Relaxed surfaces of Pb5Sb8S17 (C2/c)

Miller indices refer to the conventional cell with roughly a = 13.5 Å, b = 11.9 Å, c = 20.0 Å, beta = 107.2°. A slab's termination, or an adsorbate's site, needn't be the most stable one. Unless it was free, the lattice is the bulk crystal's, which may come from another functional.

A (112) slab (20 Pb, 68 S and 32 Sb atoms), relaxed in r2SCAN+rVV10 with the first 54 atoms held:
120
Lattice="8.9894 0 0 -2.3217 28.9998 0 0 0 26.9234" pbc="T T F"
Sb -2.179 28.445 11.292
S 0.62 4.23 11.393
S 0.599 16.352 11.486
S 4.042 18.656 11.459
S 7.872 11.104 11.65
S 2.369 12.959 11.597
S 6.147 14.752 11.552
Pb 6.858 18.404 11.555
S 2.507 23.724 11.625
Sb 2.956 28.584 11.56
S 4.063 9.127 11.823
Sb -0.066 13.819 11.795
S 6.422 5.792 11.945
Sb 3.941 5.869 11.938
Sb 1.682 9.918 11.891
S 4.156 3.368 12.032
Sb 7.088 8.209 11.956
Pb 3.441 15.796 12
S 0.543 7.601 12.069
S -1.162 23.26 12.149
S 2.011 0.84 12.212
Pb 5.172 11.955 12.158
S 7.444 0.841 12.385
Sb 5.042 25.193 12.729
S 0.665 20.286 13.134
Pb 0.856 25.316 13.17
S -1.967 26.795 13.186
S 6.085 20.225 13.737
Pb 3.262 21.703 13.753
S 3.453 26.734 13.79
Sb -0.924 21.827 14.195
S -1.005 17.179 14.538
S 4.428 17.18 14.712
Pb 1.268 6.065 14.765
S 5.28 23.76 14.775
Pb 2.999 2.224 14.924
S 5.896 10.419 14.854
S 2.284 14.652 14.891
Sb 4.757 8.102 15.033
Sb -0.649 9.811 14.967
S 0.018 12.228 14.979
Sb 2.498 12.151 14.986
Sb 6.506 4.201 15.128
S 2.377 8.893 15.1
S 4.071 5.061 15.326
S 7.557 6.916 15.274
S 1.611 23.296 15.298
S 5.841 1.668 15.437
S 0.293 3.268 15.372
Sb 1.162 18.436 15.364
Pb 6.249 28.616 15.368
S 5.82 13.79 15.531
S 0.076 28.364 15.464
Sb 6.297 18.575 15.632
S 1.997 26.811 7.175
S -1.704 26.729 7.767
Pb 4.684 28.514 8.025
Sb 0.364 28.066 8.354
S 0.221 23.781 8.551
S 5.616 23.689 8.684
S 7.024 17.098 8.844
Pb 2.525 12.913 8.931
S -0.107 1.349 9.026
Sb 0.483 16.554 9.019
S 1.131 18.911 9.035
S 3.408 21.319 8.995
Pb 4.176 8.924 9.119
Sb 5.974 14.827 9.108
S 3.562 15.531 9.132
Sb 3.633 18.879 9.062
Sb 7.673 10.942 9.233
Sb 2.318 25.046 9.248
S 5.068 0.968 9.43
S 5.198 11.679 9.392
S -0.277 13.536 9.358
S 3.485 6.092 9.548
S 6.988 8.354 9.534
S 1.45 9.933 9.482
Sb -1.602 25.082 9.614
Pb 0.761 6.245 9.655
S 6.96 20.436 9.702
S 4.411 27.005 10.32
Pb 7.074 2.773 10.379
Sb 2.233 2.574 10.481
Pb 0.554 21.682 10.54
Sb 5.294 22.022 10.485
S 0.917 26.756 10.499
Sb 4.207 15.446 16.443
S 3.201 20.264 16.425
Sb -1.176 24.998 16.439
Pb 3.564 25.338 16.383
Pb -0.634 15.247 16.544
S -0.294 20.015 16.604
S 6.148 26.584 17.222
Pb 5.679 11.775 17.268
Sb 5.72 21.938 17.31
S 4.99 8.087 17.442
S -0.548 9.667 17.389
S 2.955 11.928 17.375
S 1.241 6.341 17.531
S 1.371 17.052 17.494
S 6.717 4.484 17.566
Sb 7.756 7.078 17.691
Sb 1.8 21.974 17.675
S 2.878 2.489 17.791
Sb 0.466 3.193 17.815
Pb 2.264 9.096 17.805
Sb 5.957 1.466 17.905
S 6.547 16.671 17.897
S 0.71 25.701 17.928
Sb 0.485 28.141 17.862
S 2.987 28.109 17.889
Pb 3.914 5.107 17.992
S 8.405 0.922 18.08
S -1.498 23.331 18.24
S 3.897 23.239 18.372
Sb 3.754 18.954 18.569
Pb -0.566 18.506 18.898
S 5.822 20.291 19.157
S 2.12 20.209 19.748

A (112) slab (20 Pb, 68 S and 32 Sb atoms), relaxed in r2SCAN+rVV10 with the first 62 atoms held:
120
Lattice="8.9894 0 0 -2.3217 28.9998 0 0 0 28.8935" pbc="T T F"
Sb 5.322 22.029 11.447
Sb 2.267 2.655 11.523
Pb 0.532 21.654 11.526
S 0.905 26.719 11.644
Sb -2.179 28.445 12.277
S 0.62 4.23 12.378
S 4.042 18.656 12.444
S 6.147 14.752 12.537
S 0.599 16.352 12.471
Pb 6.858 18.404 12.541
Sb 2.956 28.584 12.545
S 7.872 11.104 12.635
S 2.369 12.959 12.583
S 2.507 23.724 12.61
S 4.063 9.127 12.808
Sb -0.066 13.819 12.78
S 6.422 5.792 12.93
Sb 3.941 5.869 12.923
Sb 7.088 8.209 12.941
Sb 1.682 9.918 12.876
S 4.156 3.368 13.017
Pb 3.441 15.796 12.985
S 0.543 7.601 13.055
Pb 5.172 11.955 13.143
S -1.162 23.26 13.134
S 2.011 0.84 13.197
S 7.444 0.841 13.37
Sb 5.042 25.193 13.714
S 0.665 20.286 14.119
Pb 0.856 25.316 14.155
S -1.967 26.795 14.171
S 6.085 20.225 14.723
Pb 3.262 21.703 14.738
S 3.453 26.734 14.775
Sb -0.924 21.827 15.18
S -1.005 17.179 15.523
S 4.428 17.18 15.697
Pb 1.268 6.065 15.75
S 5.896 10.419 15.839
S 5.28 23.76 15.76
Pb 2.999 2.224 15.909
S 2.284 14.652 15.876
Sb 4.757 8.102 16.018
Sb -0.649 9.811 15.952
S 0.018 12.228 15.964
Sb 2.498 12.151 15.971
Sb 6.506 4.201 16.113
S 2.377 8.893 16.085
S 4.071 5.061 16.311
S 7.557 6.916 16.259
Sb 1.162 18.436 16.349
S 1.611 23.296 16.283
S 5.841 1.668 16.423
S 0.293 3.268 16.357
S 0.076 28.364 16.449
Pb 6.249 28.616 16.353
S 5.82 13.79 16.516
Sb 6.297 18.575 16.617
S 3.213 20.301 17.249
Sb 4.173 15.366 17.371
Sb -1.204 24.991 17.447
Pb 3.586 25.366 17.367
S 1.931 26.872 8.249
S -1.716 26.748 8.795
Pb 4.673 28.51 9
Sb 0.325 28.088 9.474
S 0.21 23.797 9.568
S 5.613 23.698 9.653
S 7.026 17.094 9.826
Pb 2.53 12.917 9.915
S 8.848 1.33 9.988
Sb 0.485 16.552 10.002
S 1.134 18.905 10.006
Sb 3.639 18.88 10.045
S 3.415 21.315 9.982
Pb 4.179 8.928 10.103
Sb 5.977 14.825 10.092
S 3.564 15.528 10.116
Sb 7.677 10.943 10.218
S -0.277 13.531 10.343
Sb 2.298 25.057 10.308
S 5.054 0.968 10.424
S 5.199 11.674 10.376
S 3.483 6.087 10.535
S 6.988 8.351 10.52
S 1.45 9.928 10.467
Pb 0.76 6.253 10.638
Sb -1.621 25.086 10.621
S 6.971 20.424 10.663
Pb 7.073 2.749 11.339
S 4.41 27.009 11.31
Pb -0.633 15.271 17.555
S -0.292 20.011 17.583
S 6.137 26.596 18.23
Pb 5.68 11.767 18.255
Sb 5.739 21.934 18.273
S 4.99 8.092 18.427
S -0.549 9.67 18.373
S 2.956 11.933 18.359
S 1.241 6.346 18.517
S 1.386 17.053 18.47
S 6.717 4.489 18.551
Sb 1.82 21.963 18.585
Sb 7.752 7.078 18.676
S 2.876 2.493 18.777
Sb 0.463 3.195 18.801
Pb 2.261 9.092 18.79
Sb 0.479 28.14 18.848
Sb 5.954 1.468 18.891
S 6.581 16.69 18.906
S 0.703 25.705 18.912
S 2.984 28.115 18.888
Pb 3.91 5.103 18.978
S 8.404 0.927 19.068
S -1.495 23.322 19.24
S 3.908 23.223 19.326
Sb 3.793 18.932 19.419
Pb -0.555 18.51 19.893
S 5.834 20.272 20.099
S 2.187 20.148 20.644

A (111) slab (20 Pb, 68 S and 32 Sb atoms), relaxed in r2SCAN+rVV10 with the first 64 atoms held:
120
Lattice="8.9894 0 0 -3.471 23.1087 0 0 0 31.3949" pbc="T T F"
S 1.442 13.126 11.582
S 0.599 19.855 11.906
S 6.99 11.596 12.055
S 6.147 18.325 12.379
S 4.136 0.97 12.49
Pb 0.73 9.595 12.514
Pb 3.441 19.449 12.545
Pb 6.733 2.5 12.725
S 3.547 9.377 12.672
S 2.369 16.604 12.883
Sb -0.066 17.486 12.854
S 0.566 1.067 13.089
Sb 2.547 2.732 13.121
S -0.239 4.749 13.186
S -1.117 14.824 13.409
Pb 5.172 15.777 13.682
S 5.082 4.435 13.81
Sb 1.682 13.74 13.946
S 4.063 12.957 14.084
Pb 7.057 6.714 14.327
Sb 7.088 12.104 14.448
Sb 2.267 6.372 14.5
S -1.005 21.437 14.644
S 0.543 11.546 14.713
S 4.428 21.482 14.811
S 0.62 8.114 14.923
Sb 3.941 9.838 15.029
S 6.422 9.765 15.056
Sb 1.162 22.863 15.12
Sb -2.692 23.066 15.343
S 6.684 1.788 15.512
S 2.284 19.084 15.633
S 4.156 7.445 15.762
S 3.227 1.632 15.883
Sb 0.143 3.463 16.052
Sb 5.278 3.666 16.275
S 0.018 16.763 16.339
Sb 2.498 16.691 16.366
S 5.82 18.415 16.472
S 2.011 5.047 16.584
S 5.896 14.983 16.682
S 7.444 5.092 16.751
Sb -0.649 14.425 16.947
Sb 4.173 20.157 16.895
Pb -0.617 19.815 17.067
S 2.377 13.572 17.311
Sb 4.757 12.789 17.449
S 1.358 22.094 17.584
Pb 1.268 10.752 17.713
S -1.433 11.705 17.986
S -2.311 21.78 18.209
Sb 7.364 0.688 18.274
S 0.355 2.354 18.306
Sb 6.506 9.043 18.541
S 4.071 9.925 18.512
Pb 3.178 0.921 18.67
S 2.893 17.152 18.723
S 5.775 2.45 18.905
Pb 2.999 7.08 18.85
Pb 5.709 16.934 18.881
S 0.293 8.204 19.015
S -0.551 14.933 19.339
S 5.841 6.674 19.489
S 4.997 13.403 19.813
S 3.724 3.466 7.281
S 0.219 3.284 7.613
Sb 5.719 4.862 7.99
S 6.88 0.975 8.332
Sb 1.995 4.803 8.411
S 4.431 6.785 8.586
S 1.11 21.738 8.904
Sb 3.6 21.694 8.934
S 1.44 0.281 9.238
S -1.98 19.913 9.186
Sb 0.46 19.417 9.48
Pb 4.046 1.647 9.641
Sb -0.236 1.998 9.636
S 3.553 18.471 9.858
Sb 5.955 17.755 10.009
S 5.879 3.978 10.272
Pb 2.502 15.823 10.336
S -0.277 16.62 10.567
S 2.32 3.793 10.705
Sb -0.386 5.936 10.956
S 1.528 7.393 10.973
Sb -1.334 13.99 11.131
S 5.191 14.793 11.085
Pb 4.368 6.25 11.258
S 3.996 22.023 11.319
Pb 4.175 11.991 11.538
Pb -2.172 21.815 11.478
S 6.989 7.624 11.638
S -0.549 18.905 19.757
Pb -0.377 4.714 19.917
Pb 2.264 14.538 19.857
S 2.443 4.506 20.076
Pb 2.072 20.279 20.136
S 1.248 11.736 20.31
Sb -1.216 12.539 20.264
S 4.911 19.136 20.422
Sb -2.164 20.593 20.439
S 4.119 22.736 20.69
S 6.717 9.909 20.828
Pb 3.937 10.706 21.059
S 0.56 22.551 21.123
Sb 0.485 8.774 21.386
S 2.887 8.058 21.536
Sb 1.157 1.422 21.759
Pb 5.864 1.773 21.754
Sb 5.979 7.112 21.915
S 8.47 3.139 22.157
S -0.57 6.616 22.208
Sb 2.84 4.835 22.461
S 5.329 4.791 22.491
S 2.009 19.744 22.809
Sb 4.444 21.726 22.984
S 3.03 2.446 23.063
Sb 0.721 21.667 23.405
S 0.702 0.136 23.782
S 2.716 23.063 24.114

A (001) slab (10 Pb, 34 S and 16 Sb atoms), relaxed in r2SCAN+rVV10:
60
Lattice="8.9894 0 0 -1.1493 8.9157 0 0 0 35.6531" pbc="T T F"
Pb 7.873 2.388 7.681
S 6.881 8.634 8.191
Sb 6.126 5.67 8.93
S 5.827 3.177 9.358
S 0.593 2.525 9.637
Sb 5.413 0.038 9.766
S 3.996 6.444 9.987
Sb 0.209 0.109 10.315
S 7.527 6.085 10.812
S 3.602 0.461 11.415
Sb 3.34 2.949 11.417
S 7.039 0.417 11.588
Pb 7.614 3.402 11.717
S 2.098 6.119 12.942
Pb 4.922 6.348 12.948
S 1.494 2.465 13.053
S 5 3.541 13.114
S 7.655 7.887 14.418
Pb 1.524 8.601 14.407
Sb 1.733 4.424 14.632
S 8.238 4.361 14.587
S 5.364 0.215 15.437
S 5.109 5.659 15.805
Sb 8.156 1.067 15.885
Sb 7.537 6.183 16.17
S 1.592 1.568 16.624
S 1.588 6.941 16.685
Pb 4.389 2.698 16.82
Sb 3.971 7.497 17.247
S 7.091 2.995 17.792
S 6.77 8.531 17.861
Sb 0.901 4.029 18.406
Pb 0.483 8.829 18.833
S 4.429 1.043 19.029
S 3.283 4.586 18.968
Sb 6.324 5.344 19.483
Sb 6.854 1.544 19.768
S -0.238 5.867 19.848
S 0.657 2.395 20.216
Sb 3.138 7.102 21.021
S 5.623 7.165 21.066
Pb 3.347 2.925 21.246
S 6.206 3.64 21.235
S -0.129 7.986 22.539
S 4.527 0.146 22.6
Pb -0.051 5.178 22.705
S 2.773 5.407 22.711
Pb 6.247 8.125 23.936
S 7.972 2.193 24.065
S 2.419 2.149 24.238
Sb 1.532 8.577 24.236
S 6.334 5.441 24.841
Sb 5.811 2.502 25.339
S 0.876 5.083 25.666
Sb 0.607 2.573 25.887
S 5.427 0.086 26.016
S -0.955 8.349 26.295
Sb 7.735 5.856 26.723
S 6.98 2.892 27.462
Pb 7.137 0.223 27.972

A (021) slab (20 Pb, 68 S and 32 Sb atoms), relaxed in r2SCAN+rVV10:
120
Lattice="13.5012 0 0 -0.9325 20.1616 0 0 0 29.8862" pbc="T T F"
S 12.224 0.28 7.16
S 7.518 5.417 7.509
S 1.357 2.21 7.68
Sb 9.846 18.585 7.746
S 4.459 3.586 7.963
S 7.107 16.666 8.254
Sb 0.623 0.116 8.701
Sb 9.441 6.269 8.765
S 8.384 20.02 9.164
S 10.639 4.231 9.32
Sb 5.976 4.886 9.343
Sb 2.584 3.242 9.529
S 11.042 17.517 9.613
Pb 8.805 15.329 9.869
Sb 6.669 18.346 9.874
S 7.216 2.877 10.131
S 11.861 7.991 10.523
S 3.408 1.209 10.596
S 13.049 1.08 10.688
S 6.626 13.519 10.761
Pb 13.105 5.496 10.977
S 8.358 6.229 11.056
S 1.226 17.892 11.292
Sb 9.157 3.855 11.414
Pb 10.098 19.459 11.537
S 7.966 17.145 11.69
Sb -0.733 16.392 11.8
Pb 4.171 10.999 12.048
S 4.298 4.718 12.108
Pb 0.294 9.417 12.058
Pb 5.507 2.199 12.428
S 1.434 7.114 12.535
S 10.415 14.224 12.53
Sb 5.63 14.833 12.535
Pb 1.553 0.651 12.55
Sb 10.406 7.805 12.556
Pb 8.28 12.131 12.592
S 4.28 19.044 12.692
S 3.647 13.457 12.855
S 0.822 3.378 12.98
S 11.235 5.543 13.008
S 8.164 0.331 13.065
Sb 2.734 17.157 13.104
S 11.658 17.836 13.357
S 11.159 1.829 13.541
Pb 6.313 6.309 13.607
S 6.223 10.201 13.649
S 7.532 3.945 13.853
S 0.452 15.226 13.88
Sb 2.836 4.478 14.089
S 2.376 10.531 14.054
S 12.208 8.767 14.216
Sb 11.791 12.995 14.225
Pb 9.217 16.156 14.216
Sb 6.188 18.53 14.171
S 7.175 13.932 14.298
S 3.778 2.355 14.841
Sb -0.119 6.608 14.755
Sb 3.238 8.358 14.817
S 1.661 18.443 14.928
S 8.79 7.32 15.045
S 9.975 11.393 14.958
Sb 9.331 1.317 15.07
Sb 12.688 3.067 15.132
S 4.461 15.904 15.589
S 0.361 0.907 15.67
Sb 5.448 11.306 15.715
Pb 2.419 13.68 15.67
Sb -0.155 16.841 15.661
Sb 9.733 5.196 15.798
S 9.26 19.305 15.832
S 5.037 5.73 16.033
S 11.184 14.61 16.006
S 5.414 19.635 16.237
Pb 6.255 3.366 16.279
S 1.409 7.845 16.346
S -0.021 12 16.529
S 4.405 9.344 16.821
Sb 8.902 12.679 16.782
S 1.333 4.131 16.879
S 11.747 6.296 16.906
S 7.989 16.379 17.031
S 7.356 10.793 17.194
Sb 2.163 1.87 17.33
Pb 11.016 9.023 17.336
Pb 3.356 17.706 17.294
S 11.135 2.561 17.352
Sb 6.006 15.003 17.352
S 1.221 15.612 17.356
Pb 7.062 7.475 17.458
Pb 12.275 0.258 17.829
S 8.271 4.957 17.778
Pb 7.465 18.838 17.838
Sb 12.369 13.444 18.087
S 3.67 12.691 18.196
Pb 1.538 10.377 18.35
Sb 3.411 5.82 18.472
S 10.41 11.944 18.594
S 4.211 3.445 18.83
Pb 12.964 4.179 18.909
S 5.01 16.318 19.125
S 13.021 8.595 19.198
S 9.161 8.466 19.29
S 0.708 1.683 19.364
S 5.353 6.798 19.756
Sb 4.968 11.49 20.012
Pb 2.832 14.508 20.017
S 0.594 12.319 20.273
Sb 9.985 6.433 20.357
Sb 6.593 4.789 20.543
S 1.93 5.443 20.566
S 3.252 9.816 20.722
Sb 3.128 3.405 21.122
Sb 11.946 9.558 21.185
S 4.529 13.17 21.632
S 8.11 6.089 21.923
Sb 1.79 11.251 22.14
S 11.212 7.465 22.206
S 5.05 4.258 22.378
S 0.345 9.395 22.726
